Relaxed point defects in InGeTe (R-3m)

Each is one defect in a periodic cell, named by the atoms that it adds and removes. Nearby atoms may have rearranged, and its site needn't be the most stable one. Unless it was free, the lattice is the bulk crystal's, which may come from another functional.

One In vacancy (Ge20In19Te20), relaxed in r2SCAN+rVV10:
59
Lattice="10.4624 -3.6243 0 -4.185 2.4162 -12.3011 -8.3699 19.3296 -24.6021" pbc="T T T"
In -8.237 19.399 -34.133
Te -10.353 18.205 -32.656
Te -6.295 18.142 -32.512
Te -2.153 15.766 -29.163
Te -6.375 15.621 -29.076
Te -8.455 19.358 -29.083
In -8.463 14.4 -27.651
In -4.144 14.509 -27.749
In -0.146 14.54 -27.723
In -6.285 18.123 -27.745
Ge -4.136 14.509 -25.117
Ge 0.03 14.516 -25.085
Ge -6.242 18.144 -25.115
Ge -2.073 10.893 -25.011
Ge -8.347 14.511 -25.027
Ge -4.059 16.984 -24.501
Ge -6.235 13.328 -24.285
Ge -2.06 13.32 -24.281
Ge 2.13 13.316 -24.314
Ge 0.029 9.741 -24.196
In -6.236 13.309 -21.665
In 2.108 13.323 -21.687
In -4.17 9.657 -21.637
In 0.017 9.724 -21.573
In -2.063 13.304 -21.65
Te -6.246 8.438 -20.177
Te -2.076 8.479 -20.169
Te 2.139 8.506 -20.183
Te -4.16 12.084 -20.214
Te 0.045 12.152 -20.165
Te -0.068 9.589 -16.778
Te 4.13 9.632 -16.772
Te -2.326 5.979 -16.695
Te 2.017 5.951 -16.729
Te -4.365 9.473 -16.692
In -0.134 4.668 -15.407
In -2.148 8.411 -15.313
In 2.048 8.408 -15.342
In 4.005 4.681 -15.177
In -4.386 4.759 -15.194
Ge 2.349 1.351 -12.801
Ge 0.033 4.845 -12.767
Ge -2.067 8.477 -12.697
Ge -4.089 4.827 -12.6
Ge 4.229 4.915 -12.584
Ge 0.023 7.252 -11.963
Ge 4.283 -0.006 -11.908
Ge -2.001 3.61 -11.941
Ge 6.317 3.65 -11.895
Ge 2.137 3.708 -11.913
In 4.198 0.013 -9.286
In -2.048 3.607 -9.327
In 2.105 3.637 -9.291
In 6.301 3.642 -9.274
Te 6.312 -1.2 -7.89
Te 0.031 2.377 -7.894
Te 4.2 2.434 -7.852
Te 4.228 -0.126 -4.486
Te 7.485 -0.518 -3.115
